Relaxed structures: Fm-3m Ag(111) on Fm-3m Cu(111)

3 cells of Ag(111) on 4 of Cu(111), with [11-2] along [10-1]; the film is strained by +0.9% and +0.9% in the plane and −0.5% along its normal. The learned potential PET-MAD placed the film on the substrate, for up to three pairs of terminations. DFT then relaxed up to 6 Å on each side of the interface, with the rest of the substrate held and the rest of the film rigid, and the same atoms of each slab alone.

The interface (Ag15Cu24), relaxed in r2SCAN+rVV10:
39
Lattice="5.0479 0 0 -2.5239 4.3716 0 0 0 35.84" pbc="T T F"
Cu 1.262 0.724 6.997
Cu 3.787 0.724 6.997
Cu 0.001 2.909 6.997
Cu 2.525 2.909 6.997
Cu 0 1.452 9.024
Cu 2.524 1.452 9.024
Cu -1.262 3.638 9.024
Cu 1.262 3.638 9.024
Cu 0.005 0.002 11.057
Cu 2.529 0.002 11.057
Cu -1.257 2.188 11.057
Cu 1.267 2.188 11.057
Cu 1.268 0.733 13.108
Cu 3.788 0.732 13.107
Cu 0.004 2.917 13.092
Cu 2.528 2.913 13.107
Cu 0.012 1.47 15.145
Cu -1.238 3.635 15.145
Cu 1.263 3.633 15.143
Cu 2.537 1.454 15.186
Cu -2.515 4.371 17.088
Cu -1.25 2.185 17.235
Cu 1.275 2.181 17.235
Cu 0.012 4.363 17.234
Ag 2.536 1.435 19.502
Ag 0.013 2.892 19.501
Ag 2.537 4.346 19.578
Ag -0.833 1.449 21.858
Ag 1.69 2.889 21.86
Ag -0.819 4.355 21.859
Ag 0.857 1.449 24.191
Ag -1.667 2.906 24.191
Ag 0.857 4.364 24.191
Ag 2.541 1.446 26.524
Ag 0.017 2.903 26.524
Ag -2.507 4.36 26.524
Ag -0.824 1.449 28.865
Ag 1.7 2.906 28.865
Ag -0.824 4.363 28.865

The strained slab of Fm-3m Ag(111) alone (Ag15), relaxed in r2SCAN+rVV10:
15
Lattice="5.0479 0 0 -2.5239 4.3716 0 0 0 22.4" pbc="T T F"
Ag 2.518 1.442 6.53
Ag -0.005 2.901 6.53
Ag 2.518 4.359 6.528
Ag 4.208 1.44 8.87
Ag 1.683 2.897 8.873
Ag -0.839 4.355 8.87
Ag 0.844 1.44 11.198
Ag 3.367 2.897 11.198
Ag 0.844 4.354 11.198
Ag 2.527 1.436 13.531
Ag 0.003 2.894 13.531
Ag 2.527 4.351 13.531
Ag 4.21 1.439 15.872
Ag 1.686 2.897 15.872
Ag -0.838 4.354 15.872
